Relaxed structures from a DFT study of Ir on Si's site in SiC (P63mc)

They can include metastable forms and reference structures, such as a clean host or a free molecule. Learned potentials proposed many of the starting structures, and made any amorphous part.

A periodic cell (C200IrSi199, charge +1), relaxed in r2SCAN:
400
Lattice="15.3894 0 0 -7.6947 13.3276 0 0 0 20.1543" pbc="T T T"
C -0.002 0.001 1.887
C 3.07 0.007 1.879
C 6.162 0.007 1.879
C 9.234 0.001 1.887
C 12.311 0.001 1.888
C -1.54 2.666 1.888
C 1.536 2.667 1.886
C 4.616 2.667 1.888
C 7.696 2.667 1.886
C 10.773 2.666 1.888
C -3.078 5.33 1.887
C -0.001 5.329 1.886
C 3.077 5.332 1.888
C 6.155 5.332 1.888
C 9.233 5.329 1.886
C -1.537 7.988 1.879
C 1.539 7.996 1.888
C 4.616 7.997 1.888
C 7.693 7.996 1.888
C 10.77 7.987 1.879
C -3.078 10.662 1.906
C 0.009 10.665 1.879
C 3.079 10.664 1.886
C 6.154 10.664 1.886
C 9.224 10.665 1.879
Si -0.002 1.779 2.517
Si 3.074 1.785 2.512
Si 6.158 1.785 2.512
Si 9.235 1.779 2.517
Si 12.311 1.778 2.518
Si -1.539 4.441 2.517
Si 1.538 4.443 2.516
Si 4.616 4.445 2.517
Si 7.694 4.443 2.516
Si 10.772 4.441 2.517
Si -3.078 7.103 2.512
Si 0.004 7.103 2.512
Si 3.079 7.108 2.517
Si 6.154 7.108 2.517
Si 9.229 7.102 2.512
Si -4.64 9.761 2.479
Si -1.517 9.761 2.479
Si 1.546 9.773 2.512
Si 4.616 9.774 2.516
Si 7.687 9.773 2.512
Si -6.161 12.442 2.512
Si 0.004 12.442 2.512
Si 3.079 12.44 2.517
Si 6.153 12.44 2.517
Si -3.078 12.465 2.479
C -0.002 1.779 4.414
C 3.073 1.792 4.411
C 6.16 1.792 4.411
C 9.235 1.779 4.414
C 12.311 1.778 4.415
C -1.539 4.441 4.414
C 1.54 4.444 4.413
C 4.616 4.445 4.414
C 7.693 4.444 4.413
C 10.772 4.441 4.414
C -3.078 7.101 4.413
C 0.01 7.097 4.411
C 3.079 7.108 4.414
C 6.154 7.108 4.414
C 9.223 7.097 4.411
C -4.703 9.724 4.385
C -1.453 9.724 4.385
C 1.553 9.771 4.411
C 4.616 9.772 4.413
C 7.68 9.77 4.411
C -6.162 12.443 4.413
C 0.006 12.443 4.413
C 3.08 12.441 4.414
C 6.153 12.44 4.414
C -3.078 12.539 4.385
Si 9.244 0.006 5.04
Si 12.311 0.003 5.039
Si 15.379 0.006 5.04
Si 1.53 2.672 5.041
Si 4.616 2.673 5.04
Si 7.703 2.672 5.041
Si 10.774 2.665 5.039
Si 13.848 2.665 5.039
Si 0.001 5.321 5.041
Si 3.078 5.332 5.039
Si 6.154 5.332 5.039
Si 9.232 5.321 5.041
Si 12.311 5.32 5.04
Si 1.545 7.993 5.04
Si 4.616 7.996 5.039
Si 7.688 7.993 5.04
Ir -3.078 10.662 5.016
Si 3.087 10.667 5.041
Si 6.146 10.667 5.041
Si 3.042 0.03 5.054
Si 6.191 0.03 5.054
Si -1.532 7.951 5.054
Si 10.765 7.951 5.054
Si 0.043 10.679 5.054
Si 9.19 10.678 5.054
C -0.002 0.001 6.929
C 3.073 0.006 6.934
C 6.16 0.006 6.934
C 9.235 0.001 6.929
C 12.311 0.001 6.928
C -1.54 2.666 6.928
C 1.537 2.668 6.929
C 4.616 2.666 6.927
C 7.696 2.668 6.929
C 10.772 2.666 6.928
C -3.078 5.33 6.929
C 0 5.329 6.929
C 3.078 5.332 6.927
C 6.155 5.332 6.927
C 9.232 5.329 6.929
C -1.537 7.99 6.934
C 1.538 7.997 6.927
C 4.617 7.997 6.927
C 7.694 7.997 6.927
C 10.77 7.99 6.934
C 0.007 10.664 6.934
C 3.08 10.663 6.929
C 6.153 10.663 6.929
C 9.226 10.664 6.934
C -3.078 10.662 7
Si 1.53 0.896 7.567
Si 4.616 0.894 7.564
Si 7.702 0.896 7.567
Si 10.774 0.89 7.562
Si 13.848 0.89 7.562
Si -0.002 3.554 7.562
Si 3.077 3.556 7.561
Si 6.156 3.556 7.561
Si 9.235 3.554 7.562
Si 12.311 3.552 7.562
Si -1.537 6.209 7.566
Si 1.539 6.218 7.56
Si 4.616 6.22 7.56
Si 7.693 6.218 7.561
Si 10.77 6.209 7.567
Si -3.078 8.851 7.58
Si 0.004 8.883 7.564
Si 3.079 8.885 7.561
Si 6.154 8.885 7.561
Si 9.229 8.883 7.564
Si -4.647 11.568 7.58
Si -1.509 11.568 7.58
Si 1.549 11.554 7.566
Si 4.616 11.553 7.562
Si 7.684 11.554 7.567
C 1.537 0.89 9.458
C 4.616 0.889 9.456
C 7.696 0.89 9.458
C 10.772 0.889 9.455
C 13.849 0.889 9.455
C -0.001 3.554 9.455
C 3.077 3.555 9.454
C 6.156 3.555 9.454
C 9.233 3.554 9.456
C 12.311 3.554 9.455
C -1.539 6.218 9.458
C 1.538 6.22 9.454
C 4.616 6.22 9.454
C 7.694 6.22 9.454
C 10.772 6.218 9.458
C -3.079 8.881 9.466
C -0.001 8.885 9.456
C 3.078 8.886 9.454
C 6.155 8.886 9.454
C 9.233 8.885 9.456
C -4.621 11.553 9.466
C -1.536 11.553 9.466
C 1.54 11.552 9.458
C 4.616 11.551 9.456
C 7.692 11.552 9.458
Si 3.076 0.006 10.085
Si 6.157 0.006 10.085
Si 9.235 0.002 10.082
Si 12.311 0.001 10.08
Si 15.387 0.002 10.082
Si -1.54 2.666 10.08
Si 1.538 2.668 10.081
Si 4.616 2.668 10.08
Si 7.695 2.668 10.081
Si 10.772 2.666 10.08
Si 0.001 5.33 10.081
Si 3.078 5.332 10.079
Si 6.155 5.332 10.079
Si 9.231 5.33 10.081
Si 12.311 5.329 10.082
Si -1.535 7.993 10.085
Si 1.54 7.996 10.08
Si 4.616 7.996 10.079
Si 7.692 7.996 10.08
Si 10.768 7.993 10.085
Si -3.079 10.662 10.085
Si 0.005 10.661 10.085
Si 3.079 10.662 10.081
Si 6.153 10.662 10.081
Si 9.227 10.661 10.085
C -0.001 0 11.968
C 3.077 0.001 11.97
C 6.155 0.001 11.969
C 9.233 0.001 11.968
C 12.311 0.001 11.967
C -1.54 2.666 11.967
C 1.538 2.667 11.968
C 4.616 2.666 11.967
C 7.694 2.667 11.968
C 10.772 2.666 11.967
C -3.078 5.331 11.968
C 0 5.331 11.968
C 3.077 5.332 11.966
C 6.155 5.332 11.966
C 9.233 5.331 11.968
C -4.618 7.996 11.969
C -1.539 7.996 11.969
C 1.538 7.997 11.967
C 4.616 7.997 11.966
C 7.694 7.997 11.967
C -3.079 10.662 11.969
C 0 10.662 11.969
C 3.078 10.662 11.968
C 6.155 10.662 11.968
C 9.232 10.662 11.97
Si -0.001 1.778 12.599
Si 3.077 1.779 12.599
Si 6.155 1.779 12.599
Si 9.233 1.778 12.599
Si 12.311 1.778 12.598
Si -1.539 4.442 12.598
Si 1.539 4.443 12.598
Si 4.616 4.444 12.598
Si 7.694 4.443 12.598
Si 10.772 4.443 12.598
Si -3.079 7.107 12.599
Si 0.001 7.108 12.599
Si 3.078 7.108 12.598
Si 6.155 7.108 12.598
Si 9.232 7.108 12.599
Si -4.618 9.773 12.6
Si -1.539 9.773 12.6
Si 1.54 9.773 12.599
Si 4.616 9.773 12.598
Si 7.692 9.773 12.599
Si -6.158 12.44 12.6
Si -3.079 12.44 12.6
Si 0 12.44 12.599
Si 3.078 12.44 12.599
Si 6.154 12.439 12.598
C -0.001 1.778 14.493
C 3.077 1.778 14.493
C 6.155 1.778 14.493
C 9.233 1.778 14.493
C 12.311 1.778 14.493
C -1.539 4.443 14.493
C 1.539 4.443 14.493
C 4.616 4.443 14.492
C 7.694 4.443 14.493
C 10.772 4.443 14.493
C -3.079 7.108 14.493
C 0 7.108 14.493
C 3.077 7.108 14.492
C 6.155 7.109 14.492
C 9.233 7.108 14.493
C -4.618 9.774 14.493
C -1.54 9.774 14.493
C 1.539 9.774 14.493
C 4.616 9.774 14.493
C 7.694 9.774 14.493
C -6.157 12.439 14.493
C -3.079 12.439 14.493
C -0.001 12.439 14.493
C 3.077 12.439 14.493
C 6.155 12.439 14.493
Si -0.001 0.001 15.114
Si 3.077 0.001 15.115
Si 6.155 0.001 15.115
Si 9.234 0.001 15.114
Si 12.311 0.001 15.115
Si -1.54 2.666 15.115
Si 1.538 2.666 15.115
Si 4.616 2.667 15.115
Si 7.694 2.667 15.115
Si 10.772 2.666 15.115
Si -3.079 5.331 15.114
Si 0 5.331 15.115
Si 3.078 5.332 15.115
Si 6.155 5.332 15.115
Si 9.233 5.331 15.115
Si -4.618 7.996 15.115
Si -1.539 7.996 15.115
Si 1.539 7.997 15.115
Si 4.616 7.997 15.115
Si 7.693 7.997 15.115
Si -6.157 10.662 15.115
Si -3.079 10.662 15.115
Si 0 10.663 15.115
Si 3.078 10.662 15.115
Si 6.155 10.662 15.115
C -0.001 0.001 17.003
C 3.077 0.001 17.005
C 6.155 0.001 17.005
C 9.234 0.001 17.003
C 12.311 0.001 17.004
C -1.54 2.666 17.004
C 1.538 2.667 17.004
C 4.616 2.667 17.004
C 7.694 2.667 17.004
C 10.772 2.666 17.004
C -3.078 5.331 17.003
C 0 5.331 17.004
C 3.077 5.332 17.005
C 6.155 5.332 17.004
C 9.233 5.331 17.004
C -4.618 7.997 17.004
C -1.54 7.997 17.005
C 1.539 7.997 17.004
C 4.616 7.997 17.004
C 7.694 7.997 17.004
C -6.157 10.662 17.004
C -3.079 10.662 17.005
C 0 10.663 17.005
C 3.078 10.662 17.004
C 6.155 10.662 17.004
Si 1.537 0.89 17.631
Si 4.616 0.89 17.631
Si 7.696 0.89 17.631
Si 10.773 0.889 17.633
Si 13.849 0.889 17.633
Si -0.001 3.554 17.633
Si 3.077 3.555 17.633
Si 6.155 3.555 17.633
Si 9.233 3.554 17.632
Si 12.311 3.554 17.633
Si -1.539 6.218 17.631
Si 1.539 6.22 17.633
Si 4.616 6.22 17.634
Si 7.694 6.22 17.633
Si 10.772 6.218 17.63
Si -3.079 8.885 17.631
Si 0 8.885 17.631
Si 3.078 8.885 17.633
Si 6.155 8.885 17.633
Si 9.232 8.885 17.631
Si -4.618 11.551 17.631
Si -1.539 11.551 17.631
Si 1.54 11.552 17.631
Si 4.616 11.551 17.633
Si 7.692 11.552 17.63
C 1.536 0.89 19.527
C 4.616 0.89 19.528
C 7.697 0.89 19.527
C 10.773 0.889 19.53
C 13.849 0.889 19.53
C -0.001 3.554 19.529
C 3.077 3.555 19.53
C 6.156 3.555 19.53
C 9.234 3.554 19.529
C 12.311 3.554 19.53
C -1.54 6.217 19.527
C 1.538 6.22 19.53
C 4.616 6.22 19.53
C 7.694 6.22 19.53
C 10.772 6.217 19.527
C -3.078 8.885 19.53
C 0 8.885 19.528
C 3.077 8.886 19.53
C 6.155 8.886 19.53
C 9.232 8.885 19.528
C -4.618 11.551 19.53
C -1.539 11.551 19.53
C 1.541 11.552 19.527
C 4.616 11.552 19.529
C 7.692 11.553 19.527
Si 3.074 0.005 20.141
Si 6.159 0.005 20.141
Si 9.235 0.002 20.149
Si 15.387 0.002 20.149
Si 1.537 2.667 20.149
Si 4.616 2.668 20.149
Si 7.695 2.667 20.149
Si -3.078 5.329 20.149
Si 0 5.33 20.149
Si 9.233 5.33 20.149
Si -1.538 7.992 20.141
Si 1.54 7.996 20.15
Si 7.693 7.996 20.149
Si 10.77 7.992 20.141
Si -3.079 10.662 20.143
Si 0.005 10.663 20.141
Si 3.079 10.663 20.149
Si 6.154 10.663 20.149
Si 9.228 10.663 20.141
Si 12.311 0.001 20.151
Si -1.54 2.666 20.151
Si 10.772 2.666 20.151
Si 3.077 5.332 20.151
Si 6.155 5.332 20.151
Si 4.616 7.997 20.151

A periodic cell (C200IrSi199, net moment 1 μB), relaxed in r2SCAN:
400
Lattice="15.3894 0 0 -7.6947 13.3276 0 0 0 20.1543" pbc="T T T"
Si -0.001 0 -0.001
Si 3.078 0 -0.001
Si -1.54 2.666 -0.001
Si 1.538 2.666 0
Si 4.617 2.666 -0.001
Si -0.001 5.332 -0.001
Si 3.077 5.332 -0.001
C 9.233 5.232 1.829
C -4.532 8.046 1.829
C 7.609 8.046 1.829
C 0 0.002 1.89
C 3.077 0.002 1.89
C 6.157 0 1.887
C 12.31 0 1.887
C -1.538 2.665 1.89
C 1.538 2.666 1.889
C 4.615 2.665 1.89
C 7.691 2.652 1.884
C 10.775 2.652 1.884
C -3.076 5.33 1.891
C 0.001 5.331 1.89
C 3.076 5.331 1.89
C 6.153 5.33 1.891
C -1.526 8.001 1.884
C 1.538 7.998 1.887
C 4.603 8.001 1.885
C -6.156 10.665 1.891
C -3.068 10.672 1.884
C 0.001 10.663 1.887
C 3.076 10.663 1.888
C 6.144 10.672 1.885
C 1.538 13.326 1.887
Si 0 1.778 2.52
Si 3.077 1.778 2.52
Si 6.151 1.773 2.521
Si 9.233 1.773 2.521
Si 12.315 1.773 2.521
Si -1.536 4.441 2.521
Si 1.538 4.442 2.52
Si 4.613 4.441 2.521
Si 7.677 4.422 2.529
Si 10.789 4.422 2.529
Si -3.052 7.104 2.529
Si 0.005 7.107 2.521
Si 3.072 7.107 2.521
Si 6.129 7.104 2.529
Ir 9.233 7.108 2.515
Si -4.608 9.799 2.529
Si -1.535 9.776 2.521
Si 1.538 9.775 2.519
Si 4.612 9.776 2.521
Si 7.685 9.799 2.529
Si -6.156 12.443 2.521
Si -3.077 12.445 2.521
Si 0 12.439 2.519
Si 3.076 12.439 2.519
Si 6.154 12.445 2.521
C -0.001 1.777 4.416
C 3.077 1.777 4.416
C 6.155 1.777 4.416
C 9.233 1.777 4.416
C 12.311 1.777 4.416
C -1.54 4.443 4.417
C 1.538 4.443 4.416
C 4.617 4.443 4.417
C 7.695 4.442 4.421
C 10.771 4.442 4.421
C -3.079 7.11 4.421
C 0 7.109 4.416
C 3.077 7.109 4.416
C 6.155 7.11 4.421
C -4.616 9.773 4.421
C -1.539 9.774 4.416
C 1.538 9.774 4.415
C 4.616 9.774 4.416
C 7.693 9.773 4.421
C -6.156 12.439 4.417
C -3.078 12.44 4.416
C 0 12.439 4.415
C 3.077 12.439 4.415
C 6.155 12.44 4.416
C 9.233 7.109 4.583
Si -0.001 0 5.04
Si 3.077 0 5.04
Si 6.156 0 5.039
Si 9.233 0 5.039
Si 12.311 0 5.039
Si -1.54 2.666 5.04
Si 1.538 2.666 5.039
Si 4.616 2.666 5.04
Si 7.694 2.664 5.042
Si 10.772 2.664 5.042
Si -3.08 5.332 5.044
Si -0.001 5.331 5.04
Si 3.077 5.331 5.04
Si 6.156 5.332 5.044
Si -1.538 7.998 5.042
Si 1.538 7.997 5.039
Si 4.615 7.998 5.042
Si -6.156 10.661 5.044
Si -3.077 10.663 5.042
Si 0 10.663 5.039
Si 3.077 10.663 5.039
Si 6.154 10.663 5.042
Si 9.233 5.325 5.072
Si -4.612 8 5.072
Si 7.688 8 5.072
C -0.001 0 6.929
C 3.077 0 6.929
C 6.155 0 6.928
C 9.233 0 6.929
C 12.311 0 6.928
C -1.54 2.666 6.929
C 1.538 2.666 6.928
C 4.616 2.666 6.929
C 7.694 2.664 6.931
C 10.772 2.664 6.931
C -3.079 5.332 6.932
C -0.001 5.332 6.929
C 3.077 5.332 6.929
C 6.155 5.332 6.933
C -1.538 7.998 6.931
C 1.538 7.997 6.928
C 4.614 7.998 6.931
C -6.156 10.662 6.933
C -3.077 10.664 6.931
C 0 10.663 6.929
C 3.077 10.663 6.929
C 6.153 10.664 6.931
C 9.233 5.317 6.957
C -4.605 8.004 6.957
C 7.682 8.004 6.957
Si 1.538 0.889 7.559
Si 4.616 0.889 7.559
Si 7.694 0.888 7.56
Si 10.772 0.888 7.56
Si 13.85 0.889 7.559
Si 9.233 3.547 7.573
Si -0.001 3.554 7.559
Si 3.077 3.554 7.559
Si 6.155 3.554 7.561
Si 12.311 3.554 7.561
Si -1.539 6.221 7.561
Si 1.538 6.22 7.559
Si 4.616 6.221 7.561
Si 7.694 6.22 7.569
Si 10.773 6.22 7.569
Si -3.072 8.889 7.573
Si 0.001 8.886 7.56
Si 3.076 8.886 7.56
Si 6.148 8.889 7.573
Si 9.233 8.886 7.569
Si -4.617 11.551 7.561
Si -1.539 11.552 7.56
Si 1.538 11.551 7.559
Si 4.615 11.552 7.56
Si 7.693 11.551 7.561
C 1.538 0.889 9.454
C 4.616 0.889 9.454
C 7.694 0.888 9.455
C 10.772 0.888 9.455
C 13.85 0.889 9.454
C 9.233 3.549 9.464
C -0.001 3.554 9.454
C 3.077 3.554 9.454
C 6.155 3.554 9.456
C 12.311 3.554 9.456
C -1.539 6.221 9.456
C 1.538 6.22 9.454
C 4.616 6.221 9.456
C 7.693 6.219 9.462
C 10.773 6.219 9.462
C -3.074 8.888 9.464
C 0 8.886 9.455
C 3.076 8.886 9.455
C 6.15 8.888 9.464
C 9.233 8.887 9.462
C -4.617 11.551 9.456
C -1.539 11.552 9.455
C 1.538 11.551 9.454
C 4.615 11.552 9.455
C 7.693 11.551 9.456
Si -0.001 0.001 10.077
Si 3.077 0.001 10.077
Si 6.155 0 10.077
Si 9.233 0 10.077
Si 12.311 0 10.077
Si -1.539 2.666 10.077
Si 1.538 2.666 10.077
Si 4.616 2.666 10.077
Si 7.693 2.664 10.081
Si 10.773 2.664 10.081
Si -3.078 5.331 10.08
Si 0 5.331 10.077
Si 3.077 5.331 10.077
Si 6.154 5.331 10.08
Si 9.233 5.33 10.081
Si -4.616 7.998 10.081
Si -1.537 7.997 10.081
Si 1.538 7.997 10.077
Si 4.614 7.997 10.081
Si 7.692 7.998 10.081
Si -6.156 10.663 10.08
Si -3.077 10.664 10.081
Si 0 10.663 10.077
Si 3.077 10.663 10.077
Si 6.154 10.664 10.081
C 0 0.001 11.966
C 3.077 0.001 11.966
C 6.155 0 11.966
C 9.233 0 11.966
C 12.311 0 11.966
C -1.539 2.666 11.966
C 1.538 2.666 11.966
C 4.616 2.666 11.966
C 7.693 2.665 11.968
C 10.773 2.665 11.968
C -3.077 5.331 11.968
C 0 5.331 11.966
C 3.077 5.331 11.966
C 6.154 5.331 11.968
C 9.233 5.331 11.969
C -4.617 7.997 11.969
C -1.538 7.997 11.968
C 1.538 7.997 11.966
C 4.615 7.997 11.968
C 7.693 7.997 11.969
C -6.156 10.664 11.968
C -3.078 10.664 11.968
C 0 10.663 11.966
C 3.077 10.663 11.966
C 6.155 10.664 11.968
Si 0 1.778 12.597
Si 3.077 1.778 12.597
Si 6.154 1.777 12.597
Si 9.233 1.777 12.597
Si 12.312 1.777 12.597
Si -1.538 4.442 12.596
Si 1.538 4.443 12.597
Si 4.615 4.442 12.596
Si 7.693 4.442 12.597
Si 10.773 4.442 12.597
Si -3.078 7.108 12.597
Si 0 7.108 12.597
Si 3.076 7.108 12.597
Si 6.154 7.108 12.597
Si 9.233 7.108 12.596
Si -4.617 9.775 12.597
Si -1.539 9.774 12.597
Si 1.538 9.774 12.596
Si 4.616 9.774 12.597
Si 7.694 9.775 12.597
Si -6.156 12.441 12.596
Si -3.079 12.441 12.597
Si -0.001 12.44 12.596
Si 3.078 12.44 12.596
Si 6.155 12.441 12.597
C 0 1.778 14.492
C 3.077 1.778 14.492
C 6.154 1.777 14.491
C 9.233 1.777 14.491
C 12.313 1.777 14.491
C -1.538 4.442 14.491
C 1.538 4.442 14.492
C 4.615 4.442 14.491
C 7.693 4.442 14.491
C 10.773 4.442 14.491
C -3.077 7.108 14.491
C 0.001 7.107 14.491
C 3.076 7.107 14.491
C 6.154 7.108 14.491
C 9.233 7.108 14.49
C -4.617 9.775 14.491
C -1.539 9.774 14.491
C 1.538 9.774 14.491
C 4.616 9.774 14.491
C 7.694 9.775 14.491
C -6.156 12.441 14.491
C -3.079 12.441 14.491
C -0.001 12.44 14.491
C 3.078 12.44 14.491
C 6.156 12.441 14.491
Si 0 0.001 15.115
Si 3.077 0.001 15.115
Si 6.155 0.001 15.114
Si 9.233 0 15.114
Si 12.312 0.001 15.114
Si -1.539 2.666 15.115
Si 1.538 2.666 15.115
Si 4.616 2.666 15.115
Si 7.693 2.665 15.111
Si 10.774 2.665 15.111
Si -3.077 5.331 15.112
Si 0 5.331 15.115
Si 3.077 5.331 15.115
Si 6.154 5.331 15.112
Si 9.233 5.331 15.111
Si -4.617 7.997 15.111
Si -1.538 7.996 15.111
Si 1.538 7.996 15.114
Si 4.615 7.996 15.111
Si 7.694 7.997 15.111
Si -6.156 10.664 15.112
Si -3.078 10.664 15.111
Si 0 10.663 15.114
Si 3.077 10.663 15.114
Si 6.155 10.664 15.111
C 0 0.001 17.004
C 3.077 0.001 17.004
C 6.155 0.001 17.003
C 9.233 0 17.003
C 12.311 0.001 17.003
C -1.539 2.666 17.004
C 1.538 2.666 17.005
C 4.616 2.666 17.004
C 7.691 2.664 16.998
C 10.775 2.664 16.998
C -3.076 5.33 16.999
C 0 5.331 17.004
C 3.077 5.331 17.004
C 6.153 5.33 16.999
C 9.233 5.329 16.998
C -4.616 7.998 16.998
C -1.536 7.996 16.998
C 1.538 7.997 17.003
C 4.613 7.996 16.998
C 7.692 7.998 16.998
C -6.156 10.665 16.999
C -3.078 10.666 16.998
C 0 10.663 17.003
C 3.077 10.663 17.003
C 6.155 10.666 16.998
Si 1.538 0.889 17.635
Si 4.616 0.889 17.634
Si 7.694 0.888 17.632
Si 10.772 0.888 17.632
Si 13.85 0.889 17.634
Si 9.233 3.548 17.622
Si 0 3.554 17.635
Si 3.077 3.554 17.635
Si 6.155 3.554 17.632
Si 12.311 3.554 17.632
Si -1.539 6.22 17.632
Si 1.538 6.22 17.634
Si 4.616 6.22 17.632
Si 7.691 6.218 17.624
Si 10.775 6.218 17.624
Si -3.073 8.889 17.622
Si 0 8.886 17.632
Si 3.077 8.886 17.632
Si 6.15 8.889 17.622
Si 9.233 8.889 17.624
Si -4.617 11.551 17.632
Si -1.539 11.551 17.632
Si 1.538 11.551 17.633
Si 4.616 11.551 17.632
Si 7.694 11.551 17.632
C 1.538 0.889 19.531
C 4.616 0.889 19.531
C 7.694 0.887 19.528
C 10.772 0.887 19.528
C 13.85 0.889 19.531
C 9.233 3.542 19.509
C -0.001 3.554 19.531
C 3.077 3.554 19.531
C 6.155 3.554 19.53
C 12.311 3.554 19.53
C -1.54 6.22 19.53
C 1.538 6.22 19.531
C 4.616 6.22 19.53
C 7.689 6.217 19.516
C 10.777 6.217 19.516
C -3.067 8.892 19.509
C 0.001 8.886 19.528
C 3.076 8.886 19.528
C 6.144 8.892 19.509
C 9.233 8.891 19.516
C -4.617 11.551 19.53
C -1.538 11.552 19.528
C 1.538 11.551 19.529
C 4.615 11.552 19.528
C 7.694 11.551 19.53
Si 7.696 2.664 20.146
Si 10.771 2.664 20.146
Si 9.233 5.33 20.119
Si -4.616 7.998 20.119
Si -1.539 7.999 20.146
Si 4.616 7.999 20.146
Si 7.693 7.998 20.119
Si -3.076 10.662 20.146
Si 6.153 10.662 20.146
Si 6.156 0 20.151
Si 9.233 0 20.151
Si 12.311 0 20.151
Si -3.08 5.332 20.151
Si 6.157 5.332 20.151
Si 1.538 7.997 20.151
Si -6.156 10.661 20.151
Si 0 10.663 20.151
Si 3.077 10.663 20.151
